Relaxed structures from a DFT study of an adlayer of atomic C on Si-terminated tetragonal MoSi2(112)

They can include metastable forms and reference structures, such as a clean host or a free molecule. Learned potentials proposed many of the starting structures, and made any amorphous part.

A slab (C9Mo24Si60), relaxed in rev-vdW-DF2 with the first 48 atoms held:
93
Lattice="12.8556 0 0 -3.222 9.6417 0 0 0 22.5" pbc="T T F"
Si 3.178 3.18 6
Si 9.606 3.18 6
Si -0.039 6.394 6
Si 6.389 6.394 6
Si 3.172 9.608 6
Si 9.6 9.608 6
Si 5.609 2.397 6.673
Si 12.036 2.397 6.673
Si 2.392 5.611 6.673
Si 8.82 5.611 6.673
Si -0.825 8.825 6.673
Si 5.603 8.825 6.673
Mo 1.581 1.583 7.321
Mo 8.009 1.583 7.321
Mo 4.793 4.797 7.321
Mo 11.22 4.797 7.321
Mo 1.576 8.011 7.321
Mo 8.004 8.011 7.321
Si 3.982 0.769 7.968
Si 10.41 0.769 7.968
Si 0.765 3.983 7.968
Si 7.193 3.983 7.968
Si 3.977 7.197 7.968
Si 10.404 7.197 7.968
Si 3.196 3.199 8.641
Si 9.624 3.199 8.641
Si -0.02 6.413 8.641
Si 6.407 6.413 8.641
Si 3.191 9.627 8.641
Si 9.619 9.627 8.641
Mo 5.597 2.385 9.289
Mo 12.024 2.385 9.289
Mo 2.38 5.599 9.289
Mo 8.808 5.599 9.289
Mo -0.836 8.813 9.289
Mo 5.591 8.813 9.289
Si 1.57 1.571 9.937
Si 7.997 1.571 9.937
Si 4.781 4.785 9.937
Si 11.209 4.785 9.937
Si 1.564 7.999 9.937
Si 7.992 7.999 9.937
Si 4 0.787 10.609
Si 10.428 0.787 10.609
Si 0.784 4.001 10.609
Si 7.212 4.001 10.609
Si 3.995 7.215 10.609
Si 10.423 7.215 10.609
Mo 3.201 3.178 11.237
Mo -0.04 6.409 11.193
Mo 6.373 6.404 11.229
Mo 9.632 3.209 11.307
Mo -3.204 9.617 11.317
Mo 3.211 9.62 11.294
Si 5.605 2.395 11.917
Si 12.022 2.397 11.915
Si 2.299 5.567 11.915
Si 8.734 5.62 11.865
Si -0.778 8.807 11.915
Si 5.638 8.813 11.908
Si 1.658 1.58 12.537
Si -1.561 4.843 12.565
Si 1.663 7.996 12.575
Si 8.112 8.014 12.582
Si 8.135 1.591 12.651
Si 4.702 4.789 12.691
Mo 10.554 0.718 13.243
Mo 0.799 3.955 13.159
Mo 7.235 4.011 13.212
Mo -2.389 7.216 13.215
Mo 4.011 7.304 13.223
Mo 4.117 0.742 13.289
Si 6.585 0.121 13.903
Si 9.558 3.61 14.012
Si 0.105 0.262 14.114
C 10.433 5.367 14.426
Si 8.522 5.991 14.422
Si 5.841 2.423 14.525
Si 2.534 2.756 14.509
C 4.084 5.476 14.461
Si 2.188 5.713 14.458
C 10.694 2.267 14.551
C -1.929 8.542 14.588
C 4.579 8.562 14.648
C 0.867 1.99 14.654
Si 5.913 5.552 14.733
Si -0.056 8.374 14.669
Si 6.422 8.513 14.725
C 4.127 2.112 14.893
Si -0.588 5.261 14.947
C 0.618 6.675 15.076
C 7.081 6.875 15.242
Si -0.594 2.915 15.295

A slab (C10Mo24Si60), relaxed in rev-vdW-DF2 with the first 48 atoms held:
94
Lattice="12.8556 0 0 -3.222 9.6417 0 0 0 22.5" pbc="T T F"
Si 3.178 3.18 6
Si 9.606 3.18 6
Si -0.039 6.394 6
Si 6.389 6.394 6
Si 3.172 9.608 6
Si 9.6 9.608 6
Si 5.609 2.397 6.673
Si 12.036 2.397 6.673
Si 2.392 5.611 6.673
Si 8.82 5.611 6.673
Si -0.825 8.825 6.673
Si 5.603 8.825 6.673
Mo 1.581 1.583 7.321
Mo 8.009 1.583 7.321
Mo 4.793 4.797 7.321
Mo 11.22 4.797 7.321
Mo 1.576 8.011 7.321
Mo 8.004 8.011 7.321
Si 3.982 0.769 7.968
Si 10.41 0.769 7.968
Si 0.765 3.983 7.968
Si 7.193 3.983 7.968
Si 3.977 7.197 7.968
Si 10.404 7.197 7.968
Si 3.196 3.199 8.641
Si 9.624 3.199 8.641
Si -0.02 6.413 8.641
Si 6.407 6.413 8.641
Si 3.191 9.627 8.641
Si 9.619 9.627 8.641
Mo 5.597 2.385 9.289
Mo 12.024 2.385 9.289
Mo 2.38 5.599 9.289
Mo 8.808 5.599 9.289
Mo -0.836 8.813 9.289
Mo 5.591 8.813 9.289
Si 1.57 1.571 9.937
Si 7.997 1.571 9.937
Si 4.781 4.785 9.937
Si 11.209 4.785 9.937
Si 1.564 7.999 9.937
Si 7.992 7.999 9.937
Si 4 0.787 10.609
Si 10.428 0.787 10.609
Si 0.784 4.001 10.609
Si 7.212 4.001 10.609
Si 3.995 7.215 10.609
Si 10.423 7.215 10.609
Mo 9.605 3.199 11.201
Mo 3.22 3.202 11.258
Mo -0.004 6.393 11.313
Mo 6.418 6.419 11.28
Mo 3.21 9.63 11.321
Mo 0.002 0.005 11.367
Si 5.637 2.36 11.795
Si 11.985 2.423 11.894
Si 2.399 5.583 11.932
Si 8.811 5.57 11.932
Si -0.832 8.771 11.898
Si 5.596 8.809 11.876
Si 1.695 1.639 12.492
Si 8.138 1.631 12.525
Si 4.862 4.939 12.547
Si -1.57 4.83 12.592
Si 8.061 7.975 12.639
Si 1.653 7.989 12.687
Mo 3.991 0.735 13.151
Mo 10.443 0.733 13.166
Mo 10.418 7.16 13.223
Mo 0.865 3.97 13.336
Mo 7.17 3.987 13.293
Mo 4.016 7.198 13.252
Si 4.378 3.082 13.838
Si -0.113 0.489 14.033
Si -0.191 6.815 14.025
Si 6.346 0.598 14.059
Si 6.339 6.711 14.076
C 7.048 8.546 14.193
C 0.477 8.618 14.183
C 7.367 2.165 14.255
Si 11.542 2.884 14.407
C 4.189 8.783 14.508
C 7.481 5.401 14.65
C -2.317 8.725 14.583
Si 9.353 5.319 14.672
C 0.842 5.506 14.68
Si 2.668 5.544 14.701
C 0.368 2.199 14.768
Si 9.1 2.097 14.911
C 2.974 3.745 14.866
Si 2.165 2.133 15.113
C 10.035 3.673 15.147
Si 5.804 9.35 15.345
Si -0.754 9.386 15.391

A slab (C10Mo24Si60), relaxed in rev-vdW-DF2 with the first 48 atoms held:
94
Lattice="12.8556 0 0 -3.222 9.6417 0 0 0 22.5" pbc="T T F"
Si 3.178 3.18 6
Si 9.606 3.18 6
Si -0.039 6.394 6
Si 6.389 6.394 6
Si 3.172 9.608 6
Si 9.6 9.608 6
Si 5.609 2.397 6.673
Si 12.036 2.397 6.673
Si 2.392 5.611 6.673
Si 8.82 5.611 6.673
Si -0.825 8.825 6.673
Si 5.603 8.825 6.673
Mo 1.581 1.583 7.321
Mo 8.009 1.583 7.321
Mo 4.793 4.797 7.321
Mo 11.22 4.797 7.321
Mo 1.576 8.011 7.321
Mo 8.004 8.011 7.321
Si 3.982 0.769 7.968
Si 10.41 0.769 7.968
Si 0.765 3.983 7.968
Si 7.193 3.983 7.968
Si 3.977 7.197 7.968
Si 10.404 7.197 7.968
Si 3.196 3.199 8.641
Si 9.624 3.199 8.641
Si -0.02 6.413 8.641
Si 6.407 6.413 8.641
Si 3.191 9.627 8.641
Si 9.619 9.627 8.641
Mo 5.597 2.385 9.289
Mo 12.024 2.385 9.289
Mo 2.38 5.599 9.289
Mo 8.808 5.599 9.289
Mo -0.836 8.813 9.289
Mo 5.591 8.813 9.289
Si 1.57 1.571 9.937
Si 7.997 1.571 9.937
Si 4.781 4.785 9.937
Si 11.209 4.785 9.937
Si 1.564 7.999 9.937
Si 7.992 7.999 9.937
Si 4 0.787 10.609
Si 10.428 0.787 10.609
Si 0.784 4.001 10.609
Si 7.212 4.001 10.609
Si 3.995 7.215 10.609
Si 10.423 7.215 10.609
Mo -0.034 6.41 11.201
Mo 3.215 3.202 11.31
Mo 9.646 3.188 11.319
Mo -3.21 9.628 11.29
Mo 3.2 9.624 11.26
Mo 6.378 6.397 11.366
Si 5.63 8.857 11.826
Si -0.75 2.411 11.881
Si 5.597 2.354 11.899
Si 2.331 5.627 11.855
Si 8.761 5.612 11.897
Si -0.836 8.781 11.935
Si -1.556 4.875 12.539
Si 8.16 1.518 12.592
Si 4.828 4.73 12.557
Si 1.621 8.076 12.552
Si 1.668 1.573 12.666
Si 7.949 7.917 12.854
Mo 10.562 0.723 13.187
Mo 7.302 3.881 13.206
Mo 0.86 4.004 13.192
Mo 4.077 7.284 13.201
Mo 4.048 0.749 13.275
Mo 10.341 7.19 13.287
C 6.329 7.094 13.746
Si 9.778 3.483 13.915
Si 0.089 0.029 13.966
Si 6.301 0.282 14.031
Si 3.17 3.569 14.096
C 7.271 1.941 14.172
Si 2.101 6.059 14.325
C 4.028 5.352 14.374
C 10.552 5.206 14.509
Si 5.915 8.799 14.471
Si -0.407 2.32 14.603
C 4.458 2.324 14.6
C 10.663 2.146 14.7
Si 5.828 5.625 14.676
Si 8.662 5.561 14.673
C -1.927 8.464 14.714
Si -0.086 8.491 14.743
C 4.11 8.63 14.72
Si -0.455 5.403 14.764
C 0.615 6.837 15.185
Si 6.199 2.865 15.309
C 7.093 4.591 15.407

A slab (C10Mo24Si60), relaxed in rev-vdW-DF2 with the first 48 atoms held:
94
Lattice="12.8556 0 0 -3.222 9.6417 0 0 0 22.5" pbc="T T F"
Si 3.178 3.18 6
Si 9.606 3.18 6
Si -0.039 6.394 6
Si 6.389 6.394 6
Si 3.172 9.608 6
Si 9.6 9.608 6
Si 5.609 2.397 6.673
Si 12.036 2.397 6.673
Si 2.392 5.611 6.673
Si 8.82 5.611 6.673
Si -0.825 8.825 6.673
Si 5.603 8.825 6.673
Mo 1.581 1.583 7.321
Mo 8.009 1.583 7.321
Mo 4.793 4.797 7.321
Mo 11.22 4.797 7.321
Mo 1.576 8.011 7.321
Mo 8.004 8.011 7.321
Si 3.982 0.769 7.968
Si 10.41 0.769 7.968
Si 0.765 3.983 7.968
Si 7.193 3.983 7.968
Si 3.977 7.197 7.968
Si 10.404 7.197 7.968
Si 3.196 3.199 8.641
Si 9.624 3.199 8.641
Si -0.02 6.413 8.641
Si 6.407 6.413 8.641
Si 3.191 9.627 8.641
Si 9.619 9.627 8.641
Mo 5.597 2.385 9.289
Mo 12.024 2.385 9.289
Mo 2.38 5.599 9.289
Mo 8.808 5.599 9.289
Mo -0.836 8.813 9.289
Mo 5.591 8.813 9.289
Si 1.57 1.571 9.937
Si 7.997 1.571 9.937
Si 4.781 4.785 9.937
Si 11.209 4.785 9.937
Si 1.564 7.999 9.937
Si 7.992 7.999 9.937
Si 4 0.787 10.609
Si 10.428 0.787 10.609
Si 0.784 4.001 10.609
Si 7.212 4.001 10.609
Si 3.995 7.215 10.609
Si 10.423 7.215 10.609
Mo 3.193 3.188 11.236
Mo 9.62 3.198 11.179
Mo 12.841 0.004 11.28
Mo -0.022 6.385 11.337
Mo 3.193 9.616 11.29
Mo 6.386 6.422 11.373
Si 5.569 2.356 11.877
Si 12.004 2.398 11.871
Si 2.399 5.604 11.881
Si 8.778 5.6 11.878
Si -0.793 8.817 11.92
Si 5.621 8.887 11.851
Si 11.189 4.709 12.524
Si 1.607 1.562 12.552
Si 8.072 1.571 12.647
Si 4.865 4.694 12.607
Si 1.663 8.035 12.608
Si 7.938 7.982 12.833
Mo 7.247 3.9 13.133
Mo 10.464 0.888 13.232
Mo 0.837 3.991 13.206
Mo 10.392 7.354 13.232
Mo 4.042 0.749 13.254
Mo 4.176 7.235 13.266
C 6.452 7.103 13.808
Si 6.34 0.202 14.034
Si 12.724 0.304 14.053
Si -0.285 6.23 14.077
C 10.869 5.393 14.25
Si 2.631 5.277 14.337
Si 5.528 2.618 14.427
C 4.431 5.333 14.417
Si 9.075 5.54 14.365
C 7.253 1.921 14.455
C 0.783 1.962 14.535
Si 11.919 2.747 14.483
Si 5.943 8.81 14.491
Si 2.491 2.585 14.619
Si -0.535 8.597 14.603
Si 6.232 5.555 14.792
C -2.372 8.626 14.776
C 4.149 8.569 14.774
C 10.231 2.285 14.855
C 4.052 2.018 15.184
Si 8.57 2.95 15.188
C 7.795 4.697 15.361

A slab (C11Mo24Si60), relaxed in rev-vdW-DF2 with the first 48 atoms held:
95
Lattice="12.8556 0 0 -3.222 9.6417 0 0 0 22.5" pbc="T T F"
Si 3.178 3.18 6
Si 9.606 3.18 6
Si -0.039 6.394 6
Si 6.389 6.394 6
Si 3.172 9.608 6
Si 9.6 9.608 6
Si 5.609 2.397 6.673
Si 12.036 2.397 6.673
Si 2.392 5.611 6.673
Si 8.82 5.611 6.673
Si -0.825 8.825 6.673
Si 5.603 8.825 6.673
Mo 1.581 1.583 7.321
Mo 8.009 1.583 7.321
Mo 4.793 4.797 7.321
Mo 11.22 4.797 7.321
Mo 1.576 8.011 7.321
Mo 8.004 8.011 7.321
Si 3.982 0.769 7.968
Si 10.41 0.769 7.968
Si 0.765 3.983 7.968
Si 7.193 3.983 7.968
Si 3.977 7.197 7.968
Si 10.404 7.197 7.968
Si 3.196 3.199 8.641
Si 9.624 3.199 8.641
Si -0.02 6.413 8.641
Si 6.407 6.413 8.641
Si 3.191 9.627 8.641
Si 9.619 9.627 8.641
Mo 5.597 2.385 9.289
Mo 12.024 2.385 9.289
Mo 2.38 5.599 9.289
Mo 8.808 5.599 9.289
Mo -0.836 8.813 9.289
Mo 5.591 8.813 9.289
Si 1.57 1.571 9.937
Si 7.997 1.571 9.937
Si 4.781 4.785 9.937
Si 11.209 4.785 9.937
Si 1.564 7.999 9.937
Si 7.992 7.999 9.937
Si 4 0.787 10.609
Si 10.428 0.787 10.609
Si 0.784 4.001 10.609
Si 7.212 4.001 10.609
Si 3.995 7.215 10.609
Si 10.423 7.215 10.609
Mo 3.19 3.194 11.226
Mo 9.624 3.195 11.188
Mo -0.043 6.396 11.22
Mo 3.207 9.617 11.289
Mo 9.634 9.63 11.284
Mo 6.374 6.412 11.403
Si 5.646 8.912 11.841
Si 5.575 2.369 11.877
Si 12.007 2.415 11.882
Si 2.349 5.591 11.902
Si 8.778 5.564 11.88
Si -0.781 8.804 11.911
Si 1.665 1.542 12.56
Si 11.232 4.785 12.57
Si 1.644 8.014 12.571
Si 8.107 1.592 12.655
Si 4.728 4.687 12.704
Si 7.965 7.947 12.862
Mo 7.211 3.923 13.145
Mo 4.089 0.741 13.23
Mo 10.523 0.849 13.248
Mo 0.844 3.954 13.184
Mo 4.193 7.281 13.225
Mo 10.405 7.329 13.258
C 6.411 7.057 13.81
Si 0.048 0.183 13.99
Si 6.359 0.23 14.033
C 10.731 5.333 14.321
C 7.286 1.946 14.446
Si 5.538 2.618 14.435
C 4.188 5.438 14.428
Si 8.956 5.642 14.398
Si 2.287 5.845 14.423
C 0.877 1.871 14.526
Si -0.835 2.677 14.52
Si 5.961 8.785 14.473
Si 2.514 2.714 14.616
Si -0.341 5.472 14.688
C -1.891 8.537 14.659
Si 0.001 8.507 14.718
C 10.283 2.269 14.817
Si 6.078 5.519 14.804
C 4.167 8.601 14.754
Si 8.609 3.006 15.14
C 0.766 6.85 15.125
C 4.043 2.05 15.171
C 7.717 4.717 15.369

A slab (C11Mo24Si60), relaxed in rev-vdW-DF2 with the first 48 atoms held:
95
Lattice="12.8556 0 0 -3.222 9.6417 0 0 0 22.5" pbc="T T F"
Si 3.178 3.18 6
Si 9.606 3.18 6
Si -0.039 6.394 6
Si 6.389 6.394 6
Si 3.172 9.608 6
Si 9.6 9.608 6
Si 5.609 2.397 6.673
Si 12.036 2.397 6.673
Si 2.392 5.611 6.673
Si 8.82 5.611 6.673
Si -0.825 8.825 6.673
Si 5.603 8.825 6.673
Mo 1.581 1.583 7.321
Mo 8.009 1.583 7.321
Mo 4.793 4.797 7.321
Mo 11.22 4.797 7.321
Mo 1.576 8.011 7.321
Mo 8.004 8.011 7.321
Si 3.982 0.769 7.968
Si 10.41 0.769 7.968
Si 0.765 3.983 7.968
Si 7.193 3.983 7.968
Si 3.977 7.197 7.968
Si 10.404 7.197 7.968
Si 3.196 3.199 8.641
Si 9.624 3.199 8.641
Si -0.02 6.413 8.641
Si 6.407 6.413 8.641
Si 3.191 9.627 8.641
Si 9.619 9.627 8.641
Mo 5.597 2.385 9.289
Mo 12.024 2.385 9.289
Mo 2.38 5.599 9.289
Mo 8.808 5.599 9.289
Mo -0.836 8.813 9.289
Mo 5.591 8.813 9.289
Si 1.57 1.571 9.937
Si 7.997 1.571 9.937
Si 4.781 4.785 9.937
Si 11.209 4.785 9.937
Si 1.564 7.999 9.937
Si 7.992 7.999 9.937
Si 4 0.787 10.609
Si 10.428 0.787 10.609
Si 0.784 4.001 10.609
Si 7.212 4.001 10.609
Si 3.995 7.215 10.609
Si 10.423 7.215 10.609
Mo 3.209 3.178 11.248
Mo -0.035 6.417 11.192
Mo 9.641 3.19 11.304
Mo -3.214 9.636 11.308
Mo 3.206 9.622 11.254
Mo 6.372 6.392 11.402
Si 5.642 8.862 11.811
Si -0.789 2.435 11.869
Si 5.588 2.358 11.892
Si 2.331 5.599 11.878
Si 8.76 5.621 11.878
Si -0.815 8.787 11.947
Si 8.165 1.522 12.587
Si 1.63 1.572 12.561
Si -1.49 4.856 12.563
Si 1.656 8.017 12.572
Si 4.741 4.641 12.709
Si 7.982 7.912 12.877
Mo 0.862 3.969 13.129
Mo 10.612 0.729 13.2
Mo 7.305 3.882 13.196
Mo 4.121 7.325 13.198
Mo 4.082 0.739 13.277
Mo 10.362 7.159 13.304
C 6.358 7.117 13.742
Si 9.8 3.456 13.856
Si 6.325 0.29 14.033
Si 0.135 0.223 14.103
C 7.264 1.963 14.165
Si 2.724 2.748 14.395
C 10.582 5.22 14.411
C 4.072 5.458 14.364
Si 2.2 5.815 14.364
Si 5.922 8.835 14.424
C 1.023 1.972 14.585
C 10.871 2.188 14.595
Si 8.684 5.527 14.631
C -1.916 8.499 14.615
C 4.439 2.239 14.729
Si 5.839 5.687 14.709
Si -0.037 8.366 14.682
C 4.137 8.654 14.735
Si -0.443 5.209 14.941
C 0.662 6.699 15.126
Si -0.432 2.87 15.314
Si 6.168 2.896 15.277
C 7.088 4.606 15.397

A slab (C11Mo24Si60), relaxed in rev-vdW-DF2 with the first 48 atoms held:
95
Lattice="12.8556 0 0 -3.222 9.6417 0 0 0 22.5" pbc="T T F"
Si 3.178 3.18 6
Si 9.606 3.18 6
Si -0.039 6.394 6
Si 6.389 6.394 6
Si 3.172 9.608 6
Si 9.6 9.608 6
Si 5.609 2.397 6.673
Si 12.036 2.397 6.673
Si 2.392 5.611 6.673
Si 8.82 5.611 6.673
Si -0.825 8.825 6.673
Si 5.603 8.825 6.673
Mo 1.581 1.583 7.321
Mo 8.009 1.583 7.321
Mo 4.793 4.797 7.321
Mo 11.22 4.797 7.321
Mo 1.576 8.011 7.321
Mo 8.004 8.011 7.321
Si 3.982 0.769 7.968
Si 10.41 0.769 7.968
Si 0.765 3.983 7.968
Si 7.193 3.983 7.968
Si 3.977 7.197 7.968
Si 10.404 7.197 7.968
Si 3.196 3.199 8.641
Si 9.624 3.199 8.641
Si -0.02 6.413 8.641
Si 6.407 6.413 8.641
Si 3.191 9.627 8.641
Si 9.619 9.627 8.641
Mo 5.597 2.385 9.289
Mo 12.024 2.385 9.289
Mo 2.38 5.599 9.289
Mo 8.808 5.599 9.289
Mo -0.836 8.813 9.289
Mo 5.591 8.813 9.289
Si 1.57 1.571 9.937
Si 7.997 1.571 9.937
Si 4.781 4.785 9.937
Si 11.209 4.785 9.937
Si 1.564 7.999 9.937
Si 7.992 7.999 9.937
Si 4 0.787 10.609
Si 10.428 0.787 10.609
Si 0.784 4.001 10.609
Si 7.212 4.001 10.609
Si 3.995 7.215 10.609
Si 10.423 7.215 10.609
Mo -0.018 6.423 11.168
Mo 6.363 6.382 11.229
Mo 3.2 3.187 11.254
Mo 9.631 3.218 11.338
Mo -3.199 9.635 11.324
Mo 3.209 9.625 11.252
Si 5.579 2.386 11.876
Si 12.05 2.401 11.868
Si 2.317 5.602 11.883
Si 8.726 5.672 11.92
Si -0.79 8.795 11.927
Si 5.677 8.785 11.894
Si -1.471 4.851 12.418
Si 8.176 1.507 12.59
Si 1.628 1.591 12.567
Si 1.667 8.034 12.553
Si 4.71 4.811 12.689
Si 7.959 7.829 12.986
Mo 10.57 0.741 13.205
Mo 7.222 3.9 13.25
Mo 0.796 3.999 13.154
Mo -2.354 7.12 13.249
Mo 4.001 7.361 13.241
Mo 4.093 0.744 13.296
Si 9.662 3.701 13.9
Si 6.411 0.194 13.989
Si 0.076 0.267 14.082
C 7.179 1.97 14.121
Si 2.643 2.759 14.437
C 3.994 5.537 14.403
Si 2.099 5.789 14.413
C 10.711 2.305 14.483
C 0.928 2.025 14.596
Si -0.17 8.421 14.615
C -2.043 8.524 14.598
C 10.113 5.425 14.704
Si 5.765 5.735 14.741
C 7.072 7.094 14.693
C 4.38 8.638 14.719
Si 6.228 8.771 14.729
C 4.33 2.204 14.779
Si -0.822 5.347 14.924
C 0.469 6.697 15.021
Si 8.26 5.629 15.055
Si -0.573 2.952 15.212
Si 6.028 2.798 15.284
C 6.803 4.454 15.494

A slab (C12Mo24Si60), relaxed in rev-vdW-DF2 with the first 48 atoms held:
96
Lattice="12.8556 0 0 -3.222 9.6417 0 0 0 22.5" pbc="T T F"
Si 3.178 3.18 6
Si 9.606 3.18 6
Si -0.039 6.394 6
Si 6.389 6.394 6
Si 3.172 9.608 6
Si 9.6 9.608 6
Si 5.609 2.397 6.673
Si 12.036 2.397 6.673
Si 2.392 5.611 6.673
Si 8.82 5.611 6.673
Si -0.825 8.825 6.673
Si 5.603 8.825 6.673
Mo 1.581 1.583 7.321
Mo 8.009 1.583 7.321
Mo 4.793 4.797 7.321
Mo 11.22 4.797 7.321
Mo 1.576 8.011 7.321
Mo 8.004 8.011 7.321
Si 3.982 0.769 7.968
Si 10.41 0.769 7.968
Si 0.765 3.983 7.968
Si 7.193 3.983 7.968
Si 3.977 7.197 7.968
Si 10.404 7.197 7.968
Si 3.196 3.199 8.641
Si 9.624 3.199 8.641
Si -0.02 6.413 8.641
Si 6.407 6.413 8.641
Si 3.191 9.627 8.641
Si 9.619 9.627 8.641
Mo 5.597 2.385 9.289
Mo 12.024 2.385 9.289
Mo 2.38 5.599 9.289
Mo 8.808 5.599 9.289
Mo -0.836 8.813 9.289
Mo 5.591 8.813 9.289
Si 1.57 1.571 9.937
Si 7.997 1.571 9.937
Si 4.781 4.785 9.937
Si 11.209 4.785 9.937
Si 1.564 7.999 9.937
Si 7.992 7.999 9.937
Si 4 0.787 10.609
Si 10.428 0.787 10.609
Si 0.784 4.001 10.609
Si 7.212 4.001 10.609
Si 3.995 7.215 10.609
Si 10.423 7.215 10.609
Mo 3.219 3.165 11.226
Mo 9.619 3.226 11.196
Mo -0.021 6.395 11.237
Mo 9.609 9.625 11.221
Mo 6.359 6.417 11.334
Mo 3.198 9.608 11.275
Si 5.587 8.943 11.833
Si 5.575 2.334 11.886
Si 12.035 2.432 11.869
Si 2.371 5.546 11.928
Si 8.794 5.543 11.889
Si -0.875 8.767 12.007
Si 1.653 1.551 12.461
Si 7.952 8.183 12.512
Si -1.566 4.838 12.584
Si 1.734 7.95 12.572
Si 8.162 1.615 12.656
Si 4.824 4.69 12.753
Mo 7.217 3.849 13.212
Mo 0.867 3.893 13.167
Mo 4.247 7.236 13.231
Mo 4.07 0.652 13.273
Mo 10.522 0.999 13.294
Mo 10.109 7.4 13.444
C 6.509 7.137 13.483
Si 6.471 0.158 13.974
C 7.001 2.022 14.174
Si 7.995 6.353 14.25
C 10.615 5.385 14.299
Si 2.347 5.698 14.428
C 4.267 5.459 14.468
Si 6.326 8.698 14.495
Si 2.379 2.545 14.624
C 8.263 9.003 14.597
C 10.31 2.434 14.697
Si 9.327 4.044 14.686
Si 0.168 8.24 14.733
C 4.491 8.689 14.686
C 0.693 1.8 14.949
Si -0.45 5.262 14.876
C -1.652 8.36 14.876
C 3.985 1.827 14.96
Si -2.921 9.64 14.961
Si -0.768 2.89 15.103
C 0.824 6.578 15.176
Si 5.618 2.474 15.345
Si 5.824 4.725 15.278
C 7.71 4.893 15.277

A slab (C12Mo24Si60), relaxed in rev-vdW-DF2 with the first 48 atoms held:
96
Lattice="12.8556 0 0 -3.222 9.6417 0 0 0 22.5" pbc="T T F"
Si 3.178 3.18 6
Si 9.606 3.18 6
Si -0.039 6.394 6
Si 6.389 6.394 6
Si 3.172 9.608 6
Si 9.6 9.608 6
Si 5.609 2.397 6.673
Si 12.036 2.397 6.673
Si 2.392 5.611 6.673
Si 8.82 5.611 6.673
Si -0.825 8.825 6.673
Si 5.603 8.825 6.673
Mo 1.581 1.583 7.321
Mo 8.009 1.583 7.321
Mo 4.793 4.797 7.321
Mo 11.22 4.797 7.321
Mo 1.576 8.011 7.321
Mo 8.004 8.011 7.321
Si 3.982 0.769 7.968
Si 10.41 0.769 7.968
Si 0.765 3.983 7.968
Si 7.193 3.983 7.968
Si 3.977 7.197 7.968
Si 10.404 7.197 7.968
Si 3.196 3.199 8.641
Si 9.624 3.199 8.641
Si -0.02 6.413 8.641
Si 6.407 6.413 8.641
Si 3.191 9.627 8.641
Si 9.619 9.627 8.641
Mo 5.597 2.385 9.289
Mo 12.024 2.385 9.289
Mo 2.38 5.599 9.289
Mo 8.808 5.599 9.289
Mo -0.836 8.813 9.289
Mo 5.591 8.813 9.289
Si 1.57 1.571 9.937
Si 7.997 1.571 9.937
Si 4.781 4.785 9.937
Si 11.209 4.785 9.937
Si 1.564 7.999 9.937
Si 7.992 7.999 9.937
Si 4 0.787 10.609
Si 10.428 0.787 10.609
Si 0.784 4.001 10.609
Si 7.212 4.001 10.609
Si 3.995 7.215 10.609
Si 10.423 7.215 10.609
Mo 3.215 3.195 11.207
Mo -0.015 6.389 11.202
Mo 6.395 6.402 11.228
Mo 12.831 0.024 11.311
Mo 9.622 3.202 11.256
Mo 3.164 9.636 11.308
Si 5.548 2.402 11.893
Si 11.975 2.423 11.91
Si 2.349 5.559 11.927
Si 8.779 5.609 11.899
Si -0.813 8.717 11.911
Si 5.641 8.789 12.008
Si 1.633 1.671 12.382
Si -1.533 4.845 12.542
Si 1.7 7.941 12.518
Si 8.106 8.02 12.502
Si 8.132 1.602 12.689
Si 4.819 4.772 12.718
Mo 0.821 3.882 13.144
Mo -2.417 7.24 13.145
Mo 7.199 3.958 13.208
Mo 3.854 0.627 13.281
Mo 4.088 7.306 13.345
Mo 10.454 0.802 13.405
Si 6.18 0.482 13.95
Si 0.516 0.087 14.049
C -1.057 8.845 14.012
C 6.943 2.199 14.187
C 10.705 5.513 14.308
C 4.102 5.387 14.385
C 8.718 8.568 14.384
Si 9.406 4.185 14.531
Si 2.273 5.482 14.468
C 10.302 2.457 14.551
Si 2.396 2.609 14.595
Si 0.481 8.096 14.678
C 3.809 8.758 14.716
C 0.705 1.833 14.79
C 4.101 2.086 14.794
Si 5.622 8.91 14.796
Si -0.434 5.178 14.94
Si 7.925 6.996 14.878
C 6.126 7.181 14.897
Si -0.772 2.841 15.133
C 7.901 5.155 15.076
Si 5.891 5.333 15.107
Si 5.624 2.967 15.318
C 0.871 6.436 15.279
